Relaxed surfaces of Hf2GeSi (Pmma)

Miller indices refer to the conventional cell with roughly a = 3.8 Å, b = 3.7 Å, c = 9.9 Å. A slab's termination, or an adsorbate's site, needn't be the most stable one. Unless it was free, the lattice is the bulk crystal's, which may come from another functional.

A (001) slab (2 Ge, 4 Hf and 2 Si atoms), relaxed in r2SCAN:
8
Lattice="3.7317 0 0 0 3.7732 0 0 0 23.178" pbc="T T F"
Ge 0 0.943 7.453
Hf 1.866 2.83 8.062
Hf 0 0.943 10.216
Si 1.866 2.83 10.768
Si 1.866 0.943 12.41
Hf 0 2.83 12.963
Hf 1.866 0.943 15.116
Ge 0 2.83 15.725

A (001) slab with H added as an adsorbate (8 Ge, 1 H, 16 Hf and 8 Si atoms), relaxed in r2SCAN with the first 16 atoms held:
33
Lattice="0 7.5464 0 -7.4634 -3.7732 0 0 0 23.178" pbc="T T F"
Ge -3.732 0.943 6.203
Ge 0 0.943 6.203
Ge -3.732 4.716 6.203
Ge 0 4.716 6.203
Hf -5.598 -0.943 6.812
Hf -1.866 -0.943 6.812
Hf -5.598 2.83 6.812
Hf -1.866 2.83 6.812
Hf -3.732 0.943 8.966
Hf 0 0.943 8.966
Hf -3.732 4.716 8.966
Hf 0 4.716 8.966
Si -5.598 -0.943 9.518
Si -1.866 -0.943 9.518
Si -5.598 2.83 9.518
Si -1.866 2.83 9.518
Si -5.598 0.944 11.146
Si -1.867 0.943 11.145
Si -5.598 4.715 11.146
Si -1.865 4.716 11.145
Hf -3.73 -0.944 11.715
Hf -7.463 2.83 11.716
Hf -3.733 2.83 11.716
Hf -0.002 2.829 11.715
Hf -5.598 -2.826 13.85
Hf -5.598 0.938 13.847
Hf -1.867 0.942 13.847
Hf -1.865 4.715 13.847
Ge -7.452 -0.945 14.483
Ge -3.743 -0.945 14.483
Ge -3.66 2.829 14.501
Ge -0.072 6.602 14.501
H -5.598 2.828 14.873

A (001) slab with H added as an adsorbate (8 Ge, 1 H, 16 Hf and 8 Si atoms), relaxed in r2SCAN with the first 16 atoms held:
33
Lattice="0 7.5464 0 -7.4634 -3.7732 0 0 0 23.178" pbc="T T F"
Ge -3.732 0.943 6.203
Ge 0 0.943 6.203
Ge -3.732 4.716 6.203
Ge 0 4.716 6.203
Hf -5.598 -0.943 6.812
Hf -1.866 -0.943 6.812
Hf -5.598 2.83 6.812
Hf -1.866 2.83 6.812
Hf -3.732 0.943 8.966
Hf 0 0.943 8.966
Hf -3.732 4.716 8.966
Hf 0 4.716 8.966
Si -5.598 -0.943 9.518
Si -1.866 -0.943 9.518
Si -5.598 2.83 9.518
Si -1.866 2.83 9.518
Si -5.6 0.942 11.135
Si -1.861 0.948 11.134
Si -5.603 -2.826 11.16
Si -1.868 4.707 11.16
Hf -7.454 -0.947 11.746
Hf -3.722 -0.935 11.706
Hf -3.732 2.824 11.725
Hf -0.003 6.588 11.705
Hf -1.933 0.926 13.814
Hf -5.588 1.029 13.807
Hf -5.62 -2.811 13.887
Hf -1.908 4.767 13.871
Ge -3.769 -0.907 14.479
Ge -3.752 2.878 14.492
Ge -0.062 2.875 14.5
Ge -0.041 6.643 14.479
H -6.561 -1.763 15.481

A (001) slab with H added as an adsorbate (8 Ge, 1 H, 16 Hf and 8 Si atoms), relaxed in r2SCAN with the first 16 atoms held:
33
Lattice="0 7.5464 0 -7.4634 -3.7732 0 0 0 23.178" pbc="T T F"
Ge -3.732 0.943 6.203
Ge 0 0.943 6.203
Ge -3.732 4.716 6.203
Ge 0 4.716 6.203
Hf -5.598 -0.943 6.812
Hf -1.866 -0.943 6.812
Hf -5.598 2.83 6.812
Hf -1.866 2.83 6.812
Hf -3.732 0.943 8.966
Hf 0 0.943 8.966
Hf -3.732 4.716 8.966
Hf 0 4.716 8.966
Si -5.598 -0.943 9.518
Si -1.866 -0.943 9.518
Si -5.598 2.83 9.518
Si -1.866 2.83 9.518
Si -5.606 -2.821 11.141
Si -5.606 0.935 11.141
Si -1.858 0.952 11.141
Si -1.858 4.708 11.141
Hf -3.719 -0.943 11.707
Hf -3.745 2.83 11.707
Hf 0 6.603 11.698
Hf 0 2.83 11.814
Hf -1.902 0.893 13.819
Hf -5.561 0.994 13.819
Hf -5.561 4.666 13.819
Hf -1.902 4.767 13.819
Ge -3.762 -0.943 14.493
Ge -3.702 2.83 14.493
Ge 0 6.603 14.488
Ge 0 2.83 14.579
H 0 2.83 16.119
